Relaxed structures from a DFT study of Cr on Mo's site in free-standing monolayer 2H-MoS2

They can include metastable forms and reference structures, such as a clean host or a free molecule. Learned potentials proposed many of the starting structures, and made any amorphous part.

A slab (CrMo35S72), relaxed in rev-vdW-DF2:
108
Lattice="19.0201 0 0 -9.5101 16.4719 0 0 0 19" pbc="T T F"
S 3.167 1.829 7.927
S 6.337 1.829 7.931
S 9.51 1.83 7.931
S 12.683 1.829 7.931
S 15.853 1.828 7.927
S -1.58 4.562 7.931
S 1.579 4.562 7.93
S 4.752 4.574 7.931
S 7.924 4.575 7.931
S 11.096 4.575 7.931
S 14.267 4.574 7.931
S -3.169 7.317 7.932
S 0 7.316 7.932
S 3.169 7.316 7.932
S 6.339 7.321 7.931
S 9.51 7.322 7.931
S 12.68 7.321 7.931
S -4.759 10.069 7.932
S -1.586 10.065 7.932
S 1.586 10.065 7.932
S 4.758 10.069 7.932
S 7.925 10.069 7.932
S 11.094 10.069 7.932
S -6.349 12.823 7.931
S -3.174 12.814 7.932
S 0 12.813 7.932
S 3.175 12.814 7.933
S 6.349 12.824 7.931
S 9.51 12.815 7.927
S -4.769 15.558 7.93
S -1.589 15.558 7.932
S 1.589 15.558 7.932
S 4.77 15.559 7.93
S 0 1.755 7.979
S -7.99 15.594 7.979
S 7.99 15.595 7.98
Cr 0 0.001 9.5
Mo 3.158 0.006 9.5
Mo 6.332 0 9.499
Mo 9.51 0 9.499
Mo 12.689 0 9.499
Mo 15.863 0.006 9.5
Mo 1.584 2.731 9.5
Mo 4.753 2.744 9.499
Mo 7.924 2.744 9.499
Mo 11.096 2.744 9.499
Mo 14.267 2.744 9.499
Mo 17.437 2.731 9.5
Mo -3.166 5.483 9.499
Mo 0 5.482 9.5
Mo 3.165 5.483 9.499
Mo 6.338 5.49 9.499
Mo 9.51 5.49 9.499
Mo 12.681 5.49 9.499
Mo -4.756 8.236 9.499
Mo -1.585 8.233 9.499
Mo 1.585 8.233 9.499
Mo 4.755 8.236 9.499
Mo 7.924 8.237 9.499
Mo 11.095 8.237 9.499
Mo -6.345 10.988 9.499
Mo -3.172 10.982 9.499
Mo 0 10.981 9.499
Mo 3.172 10.983 9.499
Mo 6.344 10.989 9.5
Mo 9.509 10.984 9.5
Mo -4.762 13.731 9.499
Mo -1.587 13.728 9.499
Mo 1.587 13.728 9.499
Mo 4.762 13.731 9.5
Mo 7.937 13.735 9.5
Mo 11.084 13.734 9.5
S 0 1.755 11.021
S -7.989 15.594 11.021
S 7.99 15.595 11.021
S 3.168 1.829 11.072
S 6.338 1.829 11.067
S 9.51 1.83 11.067
S 12.682 1.829 11.067
S 15.852 1.829 11.072
S -1.58 4.563 11.068
S 1.579 4.562 11.069
S 4.753 4.574 11.067
S 7.924 4.575 11.067
S 11.096 4.575 11.066
S 14.267 4.574 11.067
S -3.169 7.317 11.066
S 0 7.316 11.066
S 3.169 7.316 11.066
S 6.339 7.321 11.067
S 9.51 7.322 11.067
S 12.68 7.321 11.067
S -4.758 10.069 11.066
S -1.586 10.065 11.066
S 1.586 10.065 11.066
S 4.758 10.069 11.066
S 7.925 10.069 11.068
S 11.094 10.068 11.067
S -6.349 12.823 11.068
S -3.174 12.813 11.066
S 0 12.812 11.066
S 3.174 12.814 11.066
S 6.349 12.823 11.069
S 9.51 12.814 11.073
S -4.769 15.558 11.069
S -1.589 15.558 11.066
S 1.589 15.558 11.066
S 4.769 15.559 11.069

A slab (CrMo35S72, charge -1, net moment 1 μB), relaxed in rev-vdW-DF2:
108
Lattice="19.0201 0 0 -9.5101 16.4719 0 0 0 19" pbc="T T F"
S 3.169 1.83 7.927
S 6.339 1.826 7.934
S 9.51 1.828 7.934
S 12.681 1.825 7.936
S 15.848 1.829 7.931
S -1.581 4.567 7.93
S 1.578 4.568 7.929
S 4.75 4.576 7.934
S 7.923 4.574 7.933
S 11.096 4.574 7.934
S 14.268 4.575 7.935
S -3.169 7.319 7.933
S -0.001 7.319 7.934
S 3.166 7.32 7.933
S 6.338 7.322 7.933
S 9.509 7.322 7.934
S 12.68 7.321 7.934
S -4.756 10.068 7.933
S -1.586 10.066 7.932
S 1.584 10.066 7.933
S 4.753 10.069 7.934
S 7.921 10.069 7.935
S 11.096 10.069 7.935
S -6.345 12.82 7.93
S -3.171 12.811 7.934
S 0 12.811 7.933
S 3.17 12.811 7.936
S 6.342 12.82 7.932
S 9.508 12.811 7.93
S -4.764 15.555 7.929
S -1.587 15.554 7.933
S 1.587 15.554 7.934
S 4.763 15.555 7.933
S -0.002 1.759 7.985
S -7.987 15.591 7.983
S 7.984 15.592 7.988
Cr -0.001 -0.001 9.501
Mo 3.176 0.012 9.498
Mo 15.843 0.011 9.503
Mo 1.598 2.745 9.499
Mo 4.752 2.744 9.498
Mo 7.924 2.743 9.499
Mo 11.095 2.743 9.501
Mo 14.266 2.743 9.501
Mo 17.42 2.743 9.5
Mo -3.164 5.489 9.5
Mo -0.001 5.487 9.499
Mo 3.161 5.49 9.499
Mo 6.337 5.491 9.499
Mo 9.509 5.49 9.5
Mo 12.681 5.491 9.5
Mo -4.754 8.236 9.5
Mo -1.585 8.236 9.499
Mo 1.583 8.236 9.5
Mo 4.752 8.237 9.5
Mo 7.923 8.237 9.5
Mo 11.095 8.237 9.5
Mo -6.338 10.988 9.499
Mo -3.17 10.981 9.499
Mo -0.001 10.98 9.5
Mo 3.167 10.981 9.501
Mo 6.335 10.987 9.501
Mo 9.509 10.983 9.5
Mo -4.759 13.728 9.499
Mo -1.585 13.724 9.5
Mo 1.583 13.725 9.501
Mo 4.756 13.727 9.502
Mo 7.931 13.715 9.502
Mo 11.087 13.715 9.499
Mo -3.175 16.465 9.499
Mo -0.001 16.469 9.5
Mo 3.173 16.465 9.502
S -0.001 1.759 11.015
S -7.985 15.592 11.015
S 7.986 15.592 11.016
S 3.17 1.83 11.069
S 6.338 1.826 11.064
S 9.509 1.828 11.066
S 12.68 1.826 11.067
S 15.849 1.83 11.073
S -1.58 4.568 11.069
S 1.578 4.568 11.069
S 4.75 4.576 11.063
S 7.922 4.574 11.065
S 11.095 4.574 11.066
S 14.268 4.576 11.066
S -3.168 7.319 11.066
S -0.001 7.319 11.065
S 3.166 7.319 11.066
S 6.337 7.321 11.066
S 9.509 7.322 11.066
S 12.681 7.321 11.066
S -4.756 10.068 11.066
S -1.586 10.066 11.067
S 1.583 10.065 11.067
S 4.753 10.068 11.067
S 7.922 10.068 11.065
S 11.097 10.069 11.065
S -6.344 12.82 11.069
S -3.172 12.811 11.065
S -0.002 12.81 11.067
S 3.169 12.811 11.067
S 6.342 12.819 11.071
S 9.51 12.811 11.072
S -4.765 15.555 11.068
S -1.588 15.554 11.066
S 1.585 15.554 11.068
S 4.762 15.555 11.072

A slab (CrMo35S72, charge -2, net moment 2 μB), relaxed in rev-vdW-DF2:
108
Lattice="19.0201 0 0 -9.5101 16.4719 0 0 0 19" pbc="T T F"
S 3.172 1.83 7.933
S 6.339 1.827 7.935
S 9.509 1.828 7.934
S 12.679 1.828 7.934
S 15.845 1.832 7.931
S -1.578 4.571 7.925
S 1.577 4.571 7.925
S 4.75 4.578 7.936
S 7.922 4.575 7.935
S 11.097 4.575 7.935
S 14.268 4.58 7.934
S -3.165 7.321 7.933
S 0 7.319 7.935
S 3.166 7.321 7.933
S 6.337 7.324 7.935
S 9.51 7.325 7.936
S 12.682 7.324 7.935
S -4.751 10.068 7.933
S -1.584 10.065 7.931
S 1.584 10.065 7.931
S 4.751 10.068 7.933
S 7.923 10.075 7.936
S 11.097 10.074 7.936
S -6.333 12.817 7.93
S -3.164 12.808 7.933
S 0 12.807 7.932
S 3.166 12.809 7.933
S 6.335 12.818 7.929
S 9.51 12.824 7.935
S -4.752 15.552 7.928
S -1.584 15.552 7.933
S 1.585 15.553 7.932
S 4.753 15.553 7.926
S -0.001 1.723 8.012
S -7.942 15.569 7.963
S 7.952 15.577 7.97
Mo 3.198 0.011 9.501
Mo 15.818 0.015 9.499
Mo 4.756 2.747 9.501
Mo 7.926 2.744 9.5
Mo 11.093 2.744 9.5
Mo 14.262 2.749 9.499
Mo 1.609 2.76 9.5
Mo 17.406 2.76 9.5
Mo -3.159 5.492 9.5
Mo 0 5.487 9.5
Mo 3.158 5.492 9.5
Mo 6.337 5.493 9.5
Mo 9.509 5.49 9.5
Mo 12.682 5.494 9.5
Mo -4.751 8.238 9.5
Mo -1.583 8.238 9.5
Mo 1.583 8.238 9.5
Mo 4.751 8.239 9.5
Mo 7.923 8.242 9.5
Mo 11.097 8.242 9.5
Mo -6.332 10.986 9.5
Mo -3.164 10.98 9.5
Mo 0 10.977 9.5
Mo 3.166 10.98 9.5
Mo 6.332 10.987 9.5
Mo 9.511 10.991 9.5
Mo -7.915 13.719 9.5
Mo -4.746 13.725 9.5
Mo -1.581 13.723 9.5
Mo 1.582 13.723 9.499
Mo 4.748 13.727 9.499
Mo 7.916 13.719 9.5
Cr 9.522 16.368 9.5
Mo -3.169 16.461 9.5
Mo 0 16.468 9.499
Mo 3.169 16.462 9.499
S -0.001 1.723 10.988
S -7.942 15.57 11.037
S 7.951 15.577 11.03
S 3.172 1.83 11.068
S 6.34 1.827 11.066
S 9.51 1.827 11.065
S 12.679 1.828 11.065
S 15.845 1.832 11.067
S -1.579 4.571 11.075
S 1.577 4.571 11.075
S 4.75 4.579 11.065
S 7.922 4.575 11.065
S 11.097 4.575 11.065
S 14.268 4.579 11.065
S -3.166 7.32 11.067
S 0 7.319 11.065
S 3.165 7.321 11.067
S 6.338 7.324 11.065
S 9.51 7.325 11.064
S 12.682 7.324 11.065
S -4.751 10.068 11.067
S -1.583 10.065 11.069
S 1.584 10.065 11.068
S 4.751 10.069 11.067
S 7.923 10.075 11.064
S 11.097 10.074 11.064
S -6.333 12.817 11.07
S -3.163 12.808 11.067
S 0.001 12.807 11.067
S 3.166 12.809 11.066
S 6.334 12.819 11.07
S 9.51 12.824 11.065
S -4.752 15.551 11.072
S -1.584 15.552 11.067
S 1.585 15.553 11.066
S 4.753 15.553 11.073
